Relaxed structures from a DFT study of ring-C6 adsorbed on Ru(10-15)

They can include metastable forms and reference structures, such as a clean host or a free molecule. Learned potentials proposed many of the starting structures, and made any amorphous part.

A slab (C6Ru80), relaxed in rev-vdW-DF2 with the first 40 atoms held:
86
Lattice="12.5651 0 0 -1.1695 10.7792 0 0 0 22.5" pbc="T T F"
Ru 6.883 0.747 6
Ru 6.591 3.442 6
Ru 6.299 6.136 6
Ru 6.006 8.831 6
Ru 0.308 0.034 6.134
Ru 0.016 2.728 6.134
Ru -0.276 5.423 6.134
Ru -0.569 8.118 6.134
Ru 4.544 1.856 6.804
Ru 4.252 4.551 6.804
Ru 3.96 7.246 6.804
Ru 3.667 9.941 6.804
Ru 10.535 1.143 6.937
Ru 10.242 3.838 6.937
Ru 9.95 6.533 6.937
Ru 9.657 9.227 6.937
Ru 2.498 0.271 7.607
Ru 2.205 2.966 7.607
Ru 1.913 5.661 7.607
Ru 1.621 8.355 7.607
Ru 8.196 2.252 7.741
Ru 7.903 4.947 7.741
Ru 7.611 7.642 7.741
Ru 7.318 10.337 7.741
Ru 0.159 1.381 8.411
Ru -0.134 4.075 8.411
Ru -0.426 6.77 8.411
Ru -0.718 9.465 8.411
Ru 6.149 0.667 8.544
Ru 5.857 3.362 8.544
Ru 5.564 6.057 8.544
Ru 5.272 8.752 8.544
Ru 10.385 2.49 9.214
Ru 10.092 5.185 9.214
Ru 9.8 7.88 9.214
Ru 9.508 10.574 9.214
Ru 3.81 1.777 9.348
Ru 3.518 4.471 9.348
Ru 3.225 7.166 9.348
Ru 2.933 9.861 9.348
Ru 8.317 0.898 9.996
Ru 8.065 3.596 10.019
Ru 7.77 6.302 10.019
Ru 7.439 8.991 9.996
Ru 1.766 0.19 10.115
Ru 1.479 2.898 10.109
Ru 1.173 5.579 10.12
Ru 0.897 8.268 10.111
Ru 5.99 2.017 10.795
Ru 5.707 4.713 10.797
Ru 5.405 7.395 10.796
Ru 5.13 10.101 10.822
Ru 12.001 1.326 10.931
Ru 11.13 9.363 10.932
Ru 11.672 3.977 10.979
Ru 11.374 6.703 10.98
Ru 3.912 0.429 11.632
Ru 3.643 3.13 11.63
Ru 3.337 5.815 11.627
Ru 3.056 8.499 11.627
Ru 9.326 5.101 11.749
Ru 8.859 10.502 11.672
Ru 9.637 2.423 11.788
Ru 9.055 7.784 11.787
Ru 1.633 1.6 12.316
Ru 1.295 4.239 12.341
Ru 1.001 6.914 12.341
Ru 0.766 9.565 12.318
Ru 7.237 3.534 12.475
Ru 6.95 6.189 12.477
Ru 7.452 0.896 12.621
Ru 6.594 8.811 12.621
Ru 11.631 5.35 13.119
Ru 11.213 10.759 13.092
Ru 5.268 1.948 13.233
Ru 11.886 2.621 13.188
Ru 4.996 4.634 13.23
Ru 4.691 7.31 13.236
Ru 11.295 8.075 13.187
Ru 4.34 10.017 13.245
C 9.481 0.934 13.433
C 8.582 9.208 13.438
C 7.713 10.381 13.458
C 10.762 1.086 14.152
C 9.866 9.333 14.152
C 10.107 10.641 14.679

A slab (C6Ru80), relaxed in rev-vdW-DF2 with the first 40 atoms held:
86
Lattice="12.5651 0 0 -1.1695 10.7792 0 0 0 22.5" pbc="T T F"
Ru 6.883 0.747 6
Ru 6.591 3.442 6
Ru 6.299 6.136 6
Ru 6.006 8.831 6
Ru 0.308 0.034 6.134
Ru 0.016 2.728 6.134
Ru -0.276 5.423 6.134
Ru -0.569 8.118 6.134
Ru 4.544 1.856 6.804
Ru 4.252 4.551 6.804
Ru 3.96 7.246 6.804
Ru 3.667 9.941 6.804
Ru 10.535 1.143 6.937
Ru 10.242 3.838 6.937
Ru 9.95 6.533 6.937
Ru 9.657 9.227 6.937
Ru 2.498 0.271 7.607
Ru 2.205 2.966 7.607
Ru 1.913 5.661 7.607
Ru 1.621 8.355 7.607
Ru 8.196 2.252 7.741
Ru 7.903 4.947 7.741
Ru 7.611 7.642 7.741
Ru 7.318 10.337 7.741
Ru 0.159 1.381 8.411
Ru -0.134 4.075 8.411
Ru -0.426 6.77 8.411
Ru -0.718 9.465 8.411
Ru 6.149 0.667 8.544
Ru 5.857 3.362 8.544
Ru 5.564 6.057 8.544
Ru 5.272 8.752 8.544
Ru 10.385 2.49 9.214
Ru 10.092 5.185 9.214
Ru 9.8 7.88 9.214
Ru 9.508 10.574 9.214
Ru 3.81 1.777 9.348
Ru 3.518 4.471 9.348
Ru 3.225 7.166 9.348
Ru 2.933 9.861 9.348
Ru 7.473 8.99 9.934
Ru 8.329 0.923 10.017
Ru 8.05 3.6 10.009
Ru 7.749 6.275 10.017
Ru 1.765 0.187 10.14
Ru 1.48 2.884 10.122
Ru 1.188 5.585 10.123
Ru 0.897 8.281 10.146
Ru 5.98 2.016 10.79
Ru 5.687 4.703 10.791
Ru 5.372 7.343 10.787
Ru 5.066 10.153 10.787
Ru 11.694 3.996 10.934
Ru 11.977 1.291 10.96
Ru 11.393 6.698 10.959
Ru 11.101 9.383 10.959
Ru 3.347 5.814 11.646
Ru 3.921 0.421 11.655
Ru 9.648 2.439 11.729
Ru 3.648 3.121 11.691
Ru 9.364 5.077 11.729
Ru 9.034 7.779 11.702
Ru 3.062 8.519 11.693
Ru 8.735 10.508 11.702
Ru 1.585 1.548 12.348
Ru 1.284 4.229 12.336
Ru 1.019 6.916 12.344
Ru 6.641 8.903 12.306
Ru 0.669 9.615 12.374
Ru 7.268 3.516 12.465
Ru 7.674 0.879 12.561
Ru 7.096 6.179 12.562
Ru 11.9 2.675 13.095
Ru 11.619 5.335 13.097
Ru 11.174 8.024 13.136
Ru 10.883 10.722 13.135
Ru 5.349 1.953 13.237
Ru 5.064 4.631 13.24
Ru 4.858 7.352 13.326
Ru 4.567 10.033 13.329
C 9.162 8.42 13.78
C 9.001 9.914 13.781
C 7.936 7.63 13.869
C 7.634 10.422 13.871
C 6.637 8.16 14.279
C 6.48 9.625 14.28

A slab (C6Ru80), relaxed in rev-vdW-DF2 with the first 40 atoms held:
86
Lattice="12.5651 0 0 -1.1695 10.7792 0 0 0 22.5" pbc="T T F"
Ru 6.883 0.747 6
Ru 6.591 3.442 6
Ru 6.299 6.136 6
Ru 6.006 8.831 6
Ru 0.308 0.034 6.134
Ru 0.016 2.728 6.134
Ru -0.276 5.423 6.134
Ru -0.569 8.118 6.134
Ru 4.544 1.856 6.804
Ru 4.252 4.551 6.804
Ru 3.96 7.246 6.804
Ru 3.667 9.941 6.804
Ru 10.535 1.143 6.937
Ru 10.242 3.838 6.937
Ru 9.95 6.533 6.937
Ru 9.657 9.227 6.937
Ru 2.498 0.271 7.607
Ru 2.205 2.966 7.607
Ru 1.913 5.661 7.607
Ru 1.621 8.355 7.607
Ru 8.196 2.252 7.741
Ru 7.903 4.947 7.741
Ru 7.611 7.642 7.741
Ru 7.318 10.337 7.741
Ru 0.159 1.381 8.411
Ru -0.134 4.075 8.411
Ru -0.426 6.77 8.411
Ru -0.718 9.465 8.411
Ru 6.149 0.667 8.544
Ru 5.857 3.362 8.544
Ru 5.564 6.057 8.544
Ru 5.272 8.752 8.544
Ru 10.385 2.49 9.214
Ru 10.092 5.185 9.214
Ru 9.8 7.88 9.214
Ru 9.508 10.574 9.214
Ru 3.81 1.777 9.348
Ru 3.518 4.471 9.348
Ru 3.225 7.166 9.348
Ru 2.933 9.861 9.348
Ru 8.354 0.908 10.008
Ru 8.049 3.6 9.991
Ru 7.767 6.296 10.012
Ru 7.475 8.991 10.003
Ru 1.771 0.183 10.104
Ru 1.472 2.86 10.1
Ru 1.173 5.608 10.1
Ru 0.891 8.283 10.106
Ru 5.986 2.011 10.81
Ru 5.698 4.71 10.823
Ru 5.4 7.406 10.807
Ru 5.118 10.099 10.793
Ru 11.969 1.289 10.93
Ru 11.653 3.99 10.936
Ru 11.385 6.697 10.929
Ru 11.095 9.384 10.923
Ru 3.684 3.126 11.621
Ru 3.391 5.823 11.624
Ru 3.934 0.421 11.66
Ru 9.039 7.8 11.75
Ru 3.056 8.516 11.656
Ru 8.755 10.494 11.744
Ru 9.598 2.405 11.752
Ru 9.297 5.096 11.755
Ru 0.69 9.618 12.334
Ru 1.567 1.475 12.416
Ru 1.223 4.223 12.366
Ru 0.97 6.98 12.421
Ru 7.545 0.82 12.472
Ru 7.293 3.498 12.478
Ru 6.992 6.235 12.478
Ru 6.676 8.901 12.466
Ru 11.817 2.574 13.135
Ru 11.508 5.408 13.136
Ru 11.273 8.067 13.081
Ru 10.989 10.709 13.085
Ru 4.453 10.025 13.225
Ru 5.363 1.926 13.266
Ru 5.048 4.641 13.315
Ru 4.776 7.362 13.265
C 3.172 3.675 13.655
C 3.011 5.162 13.655
C 2.007 2.85 13.92
C 1.699 5.724 13.919
C 0.74 3.43 14.328
C 0.581 4.891 14.327
